Relaxed structures from a DFT study of these cases:
- an O vacancy with 2 N in place of 2 O beside it near the interface of amorphous Al2O3 on bixbyite In2O3(001)
- an O vacancy near the interface of amorphous Al2O3 on bixbyite In2O3(001)

They can include metastable forms and reference structures, such as a clean host or a free molecule. Learned potentials proposed many of the starting structures, and made any amorphous part.

A periodic cell (Al44In48N2O135, charge +2, net moment 2 μB), relaxed in r2SCAN:
229
Lattice="10.1571 0 0 0 10.1571 0 0 0 26.5713" pbc="T T T"
O 6.696 4.128 0.067
O 2.114 4.537 0.163
O 3.898 9.349 0.321
In 0.182 4.951 1.011
In 2.632 7.727 0.979
In 0.214 9.8 1.075
In 7.952 2.717 1.174
In 2.753 2.771 1.189
In 5.304 5.41 1.179
In 7.625 7.72 1.185
In 5.261 0.501 1.298
O 9.324 1.231 2.078
O 1.215 6.413 2.121
O 6.332 9.08 2.142
O 4.259 3.979 2.2
O 4.001 6.753 2.314
O 1.724 9.14 2.414
O 3.669 1.307 2.548
O 8.819 4.158 2.482
O 6.764 6.292 2.501
O 9.092 8.645 2.473
O 6.527 1.722 2.592
O 1.408 3.626 2.6
In 7.848 0.116 3.339
In 2.688 5.217 3.309
In 10.024 2.688 3.678
In 0.5 7.742 3.66
In 5.525 7.723 3.667
In 4.947 2.657 3.762
In 2.676 0.14 3.997
In 7.811 5.217 4.043
O 4.022 8.71 4.742
O 1.378 1.71 4.818
O 6.471 3.665 4.817
O 9.121 6.803 4.791
O 6.806 9.179 4.846
O 8.775 1.274 4.854
O 3.686 4.127 4.888
O 1.753 6.344 4.861
O 6.344 6.428 5.228
O 1.269 9.106 5.207
O 4.123 1.325 5.273
O 9.235 4.027 5.251
In 0.178 0.497 6.215
In 2.716 2.701 6.222
In 7.805 2.696 6.223
In 5.248 4.892 6.232
In 0.178 5.581 6.215
In 2.697 7.772 6.206
In 7.777 7.775 6.204
In 5.256 9.963 6.202
O 6.362 1.364 7.184
O 1.298 4.049 7.191
O 4.129 6.439 7.187
O 9.204 9.123 7.166
O 8.758 6.361 7.542
O 3.668 9.206 7.534
O 1.742 1.285 7.572
O 9.14 1.729 7.632
O 6.825 4.126 7.557
O 1.365 6.819 7.634
O 6.44 8.754 7.62
O 4.053 3.663 7.667
In 7.778 0.175 8.394
In 2.715 5.252 8.413
In 0.517 2.712 8.741
In 4.892 7.802 8.734
In 9.979 7.797 8.735
In 5.607 2.714 8.772
In 2.713 0.178 9.088
In 7.797 5.251 9.081
O 6.448 6.84 9.827
O 4.055 1.745 9.935
O 9.139 3.668 9.862
O 1.355 8.778 9.866
O 8.752 9.235 9.93
O 6.832 1.298 9.958
O 1.738 4.151 9.96
O 3.664 6.395 9.961
O 1.282 1.383 10.345
O 6.396 4.074 10.324
O 9.219 6.459 10.308
O 4.123 9.168 10.313
In 5.247 0.533 11.311
In 2.701 2.72 11.291
In 7.811 2.726 11.296
In 0.162 4.908 11.26
In 5.288 5.649 11.259
In 2.704 7.838 11.265
In 7.767 7.811 11.257
In 0.141 10.015 11.274
O 4.147 4.098 12.145
O 6.331 9.143 12.238
O 1.249 6.463 12.309
O 9.233 1.405 12.391
O 8.787 4.175 12.618
O 6.839 6.4 12.607
O 9.131 8.783 12.645
O 1.696 9.201 12.631
O 6.444 1.779 12.695
O 1.398 3.686 12.718
O 4.05 6.931 12.701
O 3.652 1.367 12.849
In 7.755 0.143 13.432
In 2.729 5.337 13.367
In 4.885 2.868 13.751
In 0.429 7.745 13.803
In 10.084 2.77 13.888
In 5.575 7.753 13.892
In 2.538 0.118 14.183
In 7.925 5.335 14.156
O 3.725 4.299 14.822
O 8.904 7.037 14.886
O 6.913 9.04 14.907
O 4.179 9.212 14.974
O 1.17 1.446 15.122
O 8.773 0.962 15.231
O 6.119 5.958 15.178
O 2.032 6.34 15.219
N 6.35 3.037 15.306
O 1.132 8.931 15.442
N 9.056 3.845 15.489
Al 7.962 2.369 15.924
Al 7.986 8.151 15.947
Al 0.039 0.135 16.127
Al 4.572 0.106 16.272
Al 5.952 4.607 16.272
Al 3 4.991 16.29
O 3.479 1.403 16.401
O 1.527 3.941 16.452
Al 1.629 7.325 16.674
Al 1.898 2.175 16.774
Al 10.102 4.746 16.804
O 9.127 9.055 16.958
O 4.52 4.155 17.182
O 0.09 6.494 17.244
O 6.978 7.617 17.293
O 7.391 4.84 17.425
O 0.632 1.106 17.55
O 5.718 10.032 17.489
O 7.531 2.078 17.631
O 2.954 6.266 17.585
O 1.387 8.55 17.999
Al 7.416 6.316 18.36
Al 9.799 8.12 18.378
O 2.364 2.853 18.543
Al 8.009 3.528 18.549
O 9.751 4.023 18.48
Al 5.873 8.428 18.492
Al 4.095 3.237 18.611
Al 6.584 0.906 18.713
O 4.152 8.259 18.86
O 5.92 6.542 19.239
Al 0.705 0.731 19.302
Al 3.751 6.427 19.279
Al 2.541 8.763 19.293
O 4.994 1.839 19.364
O 8.708 6.966 19.43
Al 1.059 3.606 19.53
O 6.838 9.446 19.554
O 9.716 9.526 19.649
O 4.164 4.604 19.726
O 2.41 0.292 19.756
O 6.852 3.96 19.764
O 7.68 1.482 20.095
O 2.175 7.26 20.116
O 0.24 2.182 20.244
Al 5.843 5.325 20.632
O 1.792 4.731 20.68
Al 8.21 9.882 20.685
Al 3.905 1.014 20.767
Al 6.452 2.592 20.951
O 4.364 6.402 21.183
Al 8.445 6.82 21.247
O 3.05 2.427 21.522
Al 3.575 4.214 21.503
Al 1.503 6.33 21.459
O 5.513 1.219 21.732
Al 9.263 2.297 21.676
O 5.384 3.952 21.811
O 7.167 5.767 21.762
O 7.847 8.421 21.797
O 3.693 9.498 21.758
O 9.942 6.162 21.955
O 9.115 0.559 22.074
O 7.747 3.034 22.104
Al 3.956 7.752 22.201
O 0.177 3.393 22.628
O 2.317 7.311 22.745
Al 1.87 2.794 22.937
O 1.45 0.924 22.971
Al 6.815 4.238 23.109
O 2.806 4.451 23.094
Al 2.9 10.133 23.2
Al 10.12 0.05 23.429
Al 9.868 4.98 23.395
Al 6.961 8.342 23.358
Al 5.69 1.17 23.472
O 5.213 7.842 23.494
O 0.053 8.534 23.952
O 6.887 10.044 24.009
O 4.083 0.876 24.135
O 6.158 2.714 24.139
O 8.308 4.716 24.141
O 5.905 5.353 24.268
O 0.851 5.809 24.496
O 7.861 7.336 24.463
Al 1.707 7.598 24.493
O 2.518 9.232 24.616
O 1.728 2.985 24.707
O 9.478 1.034 24.817
Al 4.905 6.683 24.883
Al 2.464 4.771 24.954
O 3.175 6.662 25.259
Al 7.893 0.4 25.405
Al 7.419 5.702 25.383
Al 9.384 7.764 25.402
Al 0.494 2.167 25.618
O 4.283 4.379 25.616
Al 5.528 3.01 25.747
Al 3.227 0.367 25.752
O 6.018 6.814 26.317
O 0.875 7.999 26.29
O 8.565 9.172 26.327
O 6.864 1.37 26.426
O 4.264 1.874 26.478
O 8.791 6.329 26.546
O 1.606 1.057 26.556
O 9.659 3.22 26.563

A periodic cell (Al44In48N2O135), relaxed in r2SCAN:
229
Lattice="10.1571 0 0 0 10.1571 0 0 0 26.5713" pbc="T T T"
O 6.482 4.031 0.137
O 1.955 4.517 0.254
O 3.88 9.481 0.347
In 2.68 7.774 0.948
In 7.875 2.699 1.12
In 0.086 4.966 1.08
In 7.603 7.763 1.142
In 0.215 9.839 1.064
In 2.706 2.797 1.234
In 5.291 0.579 1.25
In 5.35 5.442 1.263
O 9.317 1.247 2.092
O 1.204 6.443 2.136
O 6.31 9.103 2.137
O 4.2 4.041 2.232
O 4.009 6.8 2.337
O 1.723 9.174 2.409
O 3.663 1.345 2.546
O 8.742 4.14 2.482
O 6.798 6.345 2.527
O 9.078 8.665 2.467
O 6.506 1.745 2.628
O 1.37 3.643 2.678
In 7.829 0.125 3.324
In 2.659 5.251 3.317
In 0.484 7.765 3.649
In 9.98 2.677 3.682
In 5.523 7.764 3.673
In 4.919 2.682 3.765
In 2.668 0.157 3.99
In 7.795 5.226 4.062
O 1.354 1.705 4.829
O 6.447 3.679 4.831
O 9.111 6.812 4.8
O 4.007 8.727 4.759
O 8.747 1.27 4.867
O 3.661 4.142 4.909
O 1.734 6.361 4.88
O 6.796 9.191 4.857
O 6.322 6.438 5.239
O 1.255 9.111 5.208
O 4.105 1.335 5.279
O 9.21 4.031 5.26
In 0.16 0.495 6.222
In 2.693 2.704 6.227
In 7.782 2.692 6.233
In 5.227 4.896 6.246
In 0.162 5.586 6.221
In 2.677 7.779 6.218
In 7.76 7.777 6.213
In 5.236 9.967 6.213
O 6.345 1.359 7.19
O 1.274 4.047 7.196
O 4.106 6.44 7.197
O 9.19 9.117 7.178
O 3.652 9.204 7.546
O 1.727 1.279 7.579
O 9.124 1.72 7.636
O 6.803 4.121 7.563
O 8.734 6.354 7.55
O 1.343 6.817 7.646
O 6.419 8.749 7.629
O 4.034 3.658 7.679
In 7.765 0.162 8.412
In 2.691 5.244 8.427
In 0.504 2.7 8.757
In 5.587 2.7 8.789
In 4.876 7.79 8.754
In 9.952 7.784 8.758
In 2.692 0.166 9.105
In 7.778 5.234 9.097
O 6.43 6.821 9.841
O 4.041 1.718 9.936
O 9.116 3.649 9.855
O 1.337 8.762 9.875
O 8.727 9.205 9.949
O 6.814 1.279 9.955
O 1.721 4.13 9.964
O 3.641 6.384 9.963
O 6.379 4.052 10.325
O 9.199 6.437 10.319
O 4.103 9.147 10.323
O 1.27 1.362 10.352
In 5.232 0.495 11.334
In 2.701 2.692 11.314
In 7.795 2.703 11.318
In 0.138 4.879 11.28
In 5.266 5.624 11.281
In 2.677 7.819 11.289
In 7.747 7.763 11.308
In 0.124 9.996 11.299
O 4.136 4.065 12.143
O 1.213 6.445 12.323
O 6.312 9.087 12.269
O 9.23 1.384 12.391
O 8.771 4.147 12.604
O 6.803 6.334 12.636
O 1.672 9.177 12.645
O 6.432 1.702 12.666
O 1.388 3.664 12.705
O 4.026 6.906 12.69
O 9.107 8.768 12.662
O 3.659 1.338 12.855
In 2.712 5.317 13.363
In 7.737 0.13 13.46
In 4.92 2.853 13.792
In 0.366 7.694 13.841
In 10.085 2.762 13.902
In 5.556 7.715 13.932
In 2.552 0.077 14.199
In 7.802 5.174 14.221
O 3.683 4.273 14.805
O 8.787 7.015 14.85
O 4.151 9.103 14.971
O 6.851 9.107 14.983
O 1.176 1.413 15.099
N 6.486 3.313 15.071
O 8.755 1.006 15.217
O 2.031 6.322 15.223
O 6.024 6.114 15.283
O 1.109 8.904 15.444
N 9.149 3.861 15.488
Al 7.913 2.471 15.832
Al 7.945 8.139 15.963
Al 0.018 0.146 16.103
Al 4.659 0.011 16.224
Al 5.932 4.642 16.23
O 3.531 1.31 16.281
Al 3 4.958 16.289
O 1.572 3.885 16.476
Al 1.967 2.115 16.724
Al 1.609 7.302 16.673
Al 10.151 4.725 16.763
O 9.137 9.054 16.944
O 4.515 4.142 17.142
O 0.058 6.487 17.189
O 7.376 4.858 17.423
O 7.026 7.625 17.365
O 0.697 1.063 17.522
O 7.476 2.074 17.562
O 2.812 6.168 17.63
O 5.645 9.946 17.579
O 1.439 8.502 18.033
O 9.752 3.99 18.422
Al 7.559 6.322 18.382
Al 9.839 8.136 18.379
O 2.451 2.762 18.499
Al 8.002 3.512 18.48
Al 4.164 3.207 18.569
Al 5.879 8.308 18.625
Al 6.607 0.868 18.693
O 4.148 8.038 18.946
Al 0.779 0.709 19.27
O 5.054 1.832 19.373
Al 1.101 3.59 19.384
Al 3.349 6.215 19.387
O 6.216 6.626 19.436
O 8.876 6.957 19.447
Al 2.592 8.713 19.351
O 6.85 9.45 19.595
O 9.751 9.546 19.623
O 4.293 4.576 19.668
O 2.482 0.267 19.755
O 6.92 3.929 19.767
O 7.754 1.48 20.077
O 0.322 2.178 20.182
O 1.904 4.883 20.273
O 2.115 7.325 20.299
Al 5.936 5.335 20.622
Al 8.255 9.842 20.681
Al 3.953 1.018 20.767
Al 6.483 2.58 20.938
O 4.294 6.286 21.217
Al 8.56 6.785 21.253
Al 3.686 4.248 21.427
Al 9.247 2.266 21.548
O 3.106 2.481 21.507
Al 1.666 6.176 21.648
O 5.543 1.229 21.741
O 5.439 3.958 21.814
O 7.305 5.689 21.763
O 7.897 8.376 21.8
O 3.751 9.504 21.777
O 9.174 0.541 22.036
O 10.053 6.124 21.996
O 7.755 2.953 22.132
Al 3.997 7.732 22.206
O 0.147 3.396 22.487
O 2.5 4.683 22.71
Al 1.823 2.858 22.809
O 1.5 0.98 22.943
O 2.403 7.364 22.865
Al 6.939 4.244 23.101
Al 2.945 0.01 23.203
Al 6.951 8.298 23.349
Al 0.016 0.087 23.41
Al 9.956 4.958 23.397
Al 5.742 1.196 23.488
O 5.226 7.747 23.5
O 0.116 8.58 23.957
O 6.91 10.027 23.985
O 4.119 0.931 24.128
O 6.17 2.737 24.18
O 8.439 4.678 24.18
O 6.128 5.398 24.187
O 7.956 7.382 24.443
Al 1.761 7.717 24.543
O 1.655 3.154 24.592
O 0.856 5.884 24.558
O 2.501 9.365 24.658
O 9.502 1.063 24.791
Al 4.837 6.371 24.9
Al 2.329 4.871 25.136
O 4.111 4.596 25.31
Al 7.499 5.803 25.271
Al 7.934 0.359 25.38
Al 9.457 7.777 25.397
O 3.141 6.826 25.451
Al 0.474 2.262 25.579
Al 5.272 3.284 25.584
Al 3.237 0.484 25.752
O 6.028 6.747 26.299
O 0.886 8.082 26.327
O 8.619 9.154 26.311
O 4.227 2.018 26.438
O 1.602 1.182 26.531
O 6.951 1.176 26.525
O 8.799 6.347 26.549
O 9.592 3.233 26.562

A periodic cell (Al44In48N2O135, charge +1, net moment 1 μB), relaxed in r2SCAN:
229
Lattice="10.1571 0 0 0 10.1571 0 0 0 26.5713" pbc="T T T"
O 6.496 4.047 0.122
O 1.965 4.527 0.261
O 3.886 9.488 0.339
In 2.686 7.785 0.946
In 7.88 2.709 1.113
In 0.091 4.975 1.077
In 7.608 7.771 1.137
In 0.22 9.848 1.059
In 5.296 0.586 1.242
In 2.711 2.801 1.231
In 5.355 5.448 1.256
O 9.321 1.256 2.087
O 1.207 6.452 2.131
O 6.315 9.111 2.131
O 4.207 4.047 2.226
O 4.013 6.807 2.331
O 1.726 9.182 2.405
O 3.669 1.351 2.541
O 8.746 4.148 2.478
O 6.801 6.354 2.522
O 9.081 8.674 2.462
O 6.511 1.755 2.62
O 1.377 3.647 2.677
In 7.832 0.134 3.314
In 2.663 5.258 3.306
In 0.486 7.774 3.639
In 9.983 2.684 3.673
In 5.525 7.772 3.661
In 4.923 2.69 3.756
In 2.67 0.166 3.981
In 7.797 5.235 4.052
O 1.354 1.712 4.827
O 6.448 3.687 4.828
O 9.113 6.82 4.795
O 4.011 8.737 4.753
O 8.748 1.277 4.865
O 3.662 4.151 4.904
O 1.736 6.366 4.872
O 6.799 9.203 4.85
O 6.324 6.448 5.234
O 1.256 9.119 5.203
O 4.107 1.346 5.274
O 9.21 4.037 5.255
In 0.16 0.502 6.21
In 2.692 2.714 6.213
In 7.783 2.7 6.22
In 5.227 4.906 6.231
In 0.165 5.592 6.203
In 2.677 7.787 6.199
In 7.761 7.787 6.197
In 5.238 9.977 6.195
O 6.344 1.368 7.189
O 1.27 4.053 7.195
O 4.105 6.448 7.189
O 9.19 9.127 7.173
O 8.737 6.362 7.544
O 3.651 9.214 7.537
O 1.725 1.289 7.578
O 9.12 1.732 7.639
O 6.802 4.125 7.563
O 1.346 6.824 7.636
O 6.421 8.761 7.62
O 4.032 3.668 7.676
In 7.762 0.173 8.394
In 2.687 5.251 8.405
In 0.505 2.706 8.746
In 4.87 7.805 8.725
In 9.953 7.787 8.733
In 5.585 2.708 8.77
In 2.692 0.174 9.089
In 7.782 5.239 9.078
O 6.423 6.827 9.813
O 4.042 1.731 9.934
O 9.122 3.654 9.873
O 1.332 8.763 9.865
O 8.724 9.215 9.936
O 6.81 1.283 9.961
O 1.725 4.14 9.964
O 3.632 6.395 9.95
O 6.384 4.058 10.329
O 9.195 6.441 10.317
O 4.097 9.156 10.316
O 1.27 1.368 10.356
In 5.244 5.64 11.23
In 5.224 0.511 11.318
In 2.703 2.702 11.299
In 7.79 2.701 11.296
In 0.144 4.89 11.266
In 2.675 7.825 11.27
In 7.735 7.783 11.258
In 0.126 9.985 11.271
O 4.144 4.084 12.135
O 6.302 9.103 12.244
O 1.222 6.439 12.324
O 9.209 1.364 12.367
O 8.786 4.135 12.642
O 6.772 6.363 12.589
O 9.107 8.744 12.646
O 1.67 9.184 12.634
O 6.437 1.718 12.695
O 1.385 3.662 12.705
O 4.016 6.912 12.687
O 3.679 1.362 12.861
In 7.737 0.094 13.433
In 2.723 5.31 13.361
In 10.077 2.708 13.835
In 4.968 2.897 13.754
In 0.374 7.694 13.816
In 5.527 7.745 13.912
In 7.731 5.236 14.11
In 2.557 0.096 14.17
O 3.677 4.201 14.795
O 8.83 6.908 14.857
O 6.914 9.017 14.927
O 4.148 9.126 14.98
O 1.15 1.405 15.082
N 6.617 3.407 15.06
O 8.747 0.958 15.202
O 2.092 6.307 15.229
O 6.017 6.124 15.264
O 1.12 8.884 15.426
N 9.192 3.727 15.559
Al 7.908 2.368 15.865
Al 7.965 8.069 15.953
Al 0.023 0.108 16.095
O 3.485 1.321 16.313
Al 6.001 4.692 16.273
Al 3.006 4.935 16.276
Al 4.546 10.14 16.305
O 1.514 3.89 16.423
Al 1.922 2.124 16.723
Al 1.631 7.284 16.674
Al 10.129 4.752 16.829
O 9.146 9.013 16.922
O 4.562 4.132 17.119
O 0.067 6.491 17.193
O 7.455 4.858 17.425
O 7.04 7.591 17.363
O 0.668 1.058 17.512
O 7.434 2.059 17.559
O 2.801 6.122 17.636
O 5.651 9.927 17.557
O 1.452 8.497 18.02
O 9.753 3.975 18.445
Al 7.584 6.316 18.416
Al 9.851 8.137 18.385
O 2.434 2.802 18.461
Al 8.006 3.47 18.513
Al 4.163 3.207 18.556
Al 5.882 8.287 18.619
Al 6.573 0.853 18.703
O 4.143 8.035 18.909
Al 0.772 0.708 19.269
O 5.025 1.813 19.345
Al 1.108 3.59 19.413
Al 3.321 6.193 19.398
O 6.218 6.62 19.431
Al 2.599 8.714 19.352
O 8.897 6.958 19.459
O 6.84 9.441 19.592
O 9.745 9.549 19.609
O 2.478 0.274 19.732
O 4.285 4.568 19.662
O 6.896 3.934 19.751
O 7.739 1.493 20.042
O 0.325 2.175 20.187
O 1.903 4.901 20.266
O 2.111 7.332 20.297
Al 5.933 5.344 20.63
Al 8.249 9.846 20.678
Al 3.952 1.019 20.765
Al 6.493 2.591 20.944
O 4.295 6.292 21.203
Al 8.573 6.792 21.272
Al 3.697 4.244 21.429
O 3.105 2.485 21.492
Al 9.275 2.275 21.578
O 5.549 1.238 21.728
Al 1.673 6.184 21.662
O 5.446 3.962 21.811
O 7.314 5.69 21.752
O 7.901 8.383 21.797
O 3.747 9.51 21.76
O 9.174 0.546 22.026
O 10.062 6.127 22.006
O 7.772 2.966 22.117
Al 4.005 7.737 22.204
O 0.166 3.409 22.492
O 2.513 4.688 22.7
Al 1.84 2.864 22.821
O 1.5 0.986 22.931
O 2.412 7.373 22.864
Al 6.95 4.249 23.106
Al 2.943 0.011 23.196
Al 0.018 0.089 23.408
Al 9.966 4.965 23.411
Al 6.956 8.307 23.352
Al 5.743 1.2 23.482
O 5.232 7.756 23.492
O 0.12 8.583 23.949
O 6.915 10.037 23.978
O 4.117 0.941 24.111
O 6.177 2.745 24.166
O 8.444 4.68 24.179
O 6.135 5.409 24.177
O 7.963 7.385 24.437
Al 1.767 7.724 24.547
O 1.668 3.162 24.596
O 0.871 5.888 24.558
O 2.505 9.372 24.652
O 9.506 1.074 24.78
Al 4.843 6.376 24.899
Al 2.341 4.884 25.15
O 4.122 4.603 25.309
Al 7.501 5.806 25.274
Al 7.939 0.371 25.376
O 3.148 6.83 25.448
Al 9.46 7.787 25.395
Al 0.481 2.269 25.578
Al 5.283 3.288 25.579
Al 3.241 0.492 25.747
O 6.034 6.755 26.293
O 0.891 8.089 26.319
O 8.623 9.165 26.304
O 4.233 2.024 26.428
O 1.606 1.187 26.526
O 6.952 1.192 26.514
O 8.805 6.356 26.546
O 9.599 3.243 26.557

A periodic cell (Al44In48N2O135), relaxed in r2SCAN:
229
Lattice="10.1571 0 0 0 10.1571 0 0 0 26.5713" pbc="T T T"
O 1.574 1.065 0.009
O 9.578 3.172 0.005
O 6.561 3.997 0.156
O 1.952 4.525 0.202
O 3.869 9.405 0.341
In 2.649 7.706 0.915
In 0.088 4.939 1.021
In 7.586 7.706 1.139
In 0.206 9.778 1.075
In 7.88 2.659 1.155
In 2.709 2.796 1.183
In 5.292 5.385 1.175
In 5.265 0.525 1.261
O 9.314 1.202 2.105
O 1.182 6.401 2.132
O 6.305 9.063 2.137
O 4.197 4 2.231
O 3.988 6.757 2.303
O 1.72 9.119 2.414
O 3.651 1.318 2.535
O 8.766 4.121 2.483
O 6.755 6.287 2.502
O 9.064 8.615 2.469
O 6.498 1.7 2.642
O 1.383 3.606 2.649
In 7.827 0.09 3.32
In 2.651 5.219 3.293
In 0.488 7.734 3.641
In 5.507 7.718 3.642
In 4.915 2.659 3.749
In 9.99 2.661 3.663
In 2.664 0.134 3.968
In 7.795 5.21 4.033
O 4.015 8.706 4.744
O 1.36 1.695 4.82
O 6.446 3.667 4.819
O 9.112 6.792 4.796
O 6.796 9.167 4.85
O 8.751 1.253 4.86
O 3.663 4.135 4.901
O 1.744 6.34 4.876
O 6.327 6.428 5.229
O 1.261 9.096 5.205
O 4.103 1.32 5.27
O 9.22 4.02 5.255
In 0.168 0.491 6.198
In 2.7 2.702 6.206
In 7.789 2.687 6.205
In 5.231 4.892 6.22
In 0.17 5.577 6.21
In 2.689 7.771 6.199
In 7.767 7.768 6.194
In 5.247 9.957 6.186
O 6.353 1.358 7.164
O 1.294 4.055 7.197
O 4.124 6.44 7.202
O 9.203 9.115 7.163
O 8.756 6.367 7.545
O 3.665 9.199 7.533
O 1.734 1.281 7.562
O 9.133 1.727 7.621
O 6.82 4.131 7.553
O 1.365 6.82 7.648
O 6.436 8.75 7.622
O 4.041 3.67 7.665
In 7.784 0.165 8.378
In 2.716 5.258 8.426
In 0.512 2.711 8.722
In 5.606 2.725 8.749
In 4.894 7.791 8.739
In 9.984 7.805 8.741
In 2.706 0.175 9.075
In 7.794 5.258 9.077
O 9.152 3.69 9.831
O 6.462 6.844 9.838
O 6.845 1.315 9.903
O 4.049 1.753 9.892
O 1.369 8.774 9.888
O 8.773 9.244 9.934
O 1.732 4.156 9.967
O 3.678 6.389 9.997
O 1.269 1.382 10.318
O 6.391 4.079 10.328
O 9.237 6.461 10.306
O 4.122 9.153 10.298
In 5.261 0.523 11.228
In 2.669 2.72 11.278
In 7.86 2.729 11.251
In 0.173 4.921 11.286
In 5.319 5.665 11.3
In 2.708 7.847 11.303
In 7.807 7.803 11.271
In 0.183 10.011 11.31
O 4.14 4.119 12.176
O 6.377 9.18 12.17
O 1.282 6.461 12.33
O 9.264 1.416 12.38
O 6.498 1.755 12.577
O 8.773 4.2 12.574
O 6.829 6.457 12.647
O 9.174 8.771 12.649
O 3.587 1.34 12.703
O 1.739 9.212 12.696
O 1.407 3.7 12.755
O 4.05 6.951 12.756
In 7.803 0.156 13.421
In 2.752 5.328 13.43
In 4.912 2.71 13.556
In 0.459 7.736 13.841
In 5.557 7.93 13.811
In 10.058 2.794 13.938
In 7.895 5.271 14.209
In 2.572 0.156 14.309
O 7.037 8.941 14.818
O 4.478 9.654 14.791
O 3.711 4.232 14.923
O 8.95 6.954 14.905
O 1.074 1.425 15.117
O 6.07 5.518 15.13
O 2.049 6.338 15.236
O 8.691 0.923 15.255
N 5.939 2.385 15.41
N 8.925 3.767 15.458
O 1.151 8.921 15.477
Al 5.315 4.13 15.824
Al 7.78 2.328 15.894
Al 8.041 8.094 15.933
Al 4.93 0.796 15.984
Al 10.156 0.147 16.141
O 3.342 1.43 16.328
Al 2.843 4.971 16.394
O 1.372 3.955 16.488
Al 1.627 7.331 16.718
Al 1.821 2.2 16.817
Al 9.828 4.769 16.926
O 9.122 9.028 16.963
O 6.885 7.621 17.192
O 5.755 0.092 17.349
O 4.367 4.111 17.263
O 0.107 6.521 17.288
O 7.95 4.971 17.509
O 0.597 1.082 17.575
O 2.95 6.29 17.608
O 7.579 2.153 17.66
O 1.391 8.566 18.03
Al 5.842 8.668 18.214
Al 7.36 6.36 18.318
Al 9.802 8.111 18.395
O 2.341 2.806 18.586
Al 8.094 3.573 18.601
O 9.853 3.944 18.622
Al 6.621 0.982 18.69
Al 4.058 3.194 18.696
O 4.234 8.281 18.788
O 5.844 6.331 19.136
Al 2.62 8.751 19.249
Al 0.736 0.684 19.32
Al 3.916 6.426 19.25
O 4.993 1.804 19.4
O 8.639 7.051 19.413
O 6.848 9.463 19.418
Al 1.103 3.552 19.638
O 6.827 3.869 19.739
O 9.719 9.507 19.668
O 2.449 0.257 19.776
O 4.141 4.553 19.796
O 7.692 1.44 20.127
O 2.295 7.263 20.113
O 0.301 2.097 20.32
Al 5.876 5.249 20.61
Al 8.181 9.854 20.659
Al 3.934 0.98 20.794
O 1.817 4.718 20.765
Al 6.472 2.552 20.978
O 4.462 6.404 21.187
Al 8.448 6.84 21.213
Al 1.549 6.362 21.421
O 3.074 2.403 21.548
Al 3.609 4.194 21.557
Al 9.295 2.24 21.701
O 7.251 5.693 21.674
O 5.535 1.195 21.772
O 5.427 3.919 21.837
O 7.756 8.41 21.773
O 3.734 9.48 21.788
O 9.979 6.214 21.911
O 9.109 0.503 22.09
O 7.779 2.982 22.127
Al 4.01 7.722 22.219
O 0.21 3.385 22.614
O 2.363 7.288 22.748
O 1.457 0.914 22.971
Al 1.893 2.778 22.966
Al 6.898 4.235 23.094
O 2.862 4.402 23.165
Al 2.914 10.126 23.205
Al 9.937 4.998 23.338
Al 10.138 0.024 23.429
Al 6.894 8.314 23.367
Al 5.695 1.176 23.518
O 5.185 7.761 23.56
O 0.106 8.511 23.938
O 6.861 10.018 24.026
O 4.067 0.902 24.141
O 8.414 4.713 24.118
O 6.152 2.718 24.192
O 6.091 5.392 24.166
O 7.934 7.386 24.419
O 0.884 5.826 24.475
Al 1.741 7.612 24.481
O 2.499 9.266 24.632
O 1.696 2.969 24.736
O 9.473 0.992 24.817
Al 4.844 6.377 24.92
Al 2.428 4.756 25.038
Al 7.484 5.8 25.242
Al 7.899 0.323 25.41
O 3.134 6.76 25.36
Al 9.438 7.756 25.393
Al 0.446 2.158 25.635
O 4.224 4.604 25.624
Al 5.33 3.217 25.66
Al 3.203 0.405 25.757
O 6.056 6.749 26.29
O 0.87 8.019 26.311
O 8.598 9.115 26.325
O 4.228 1.948 26.449
O 6.922 1.156 26.544
O 8.797 6.316 26.513
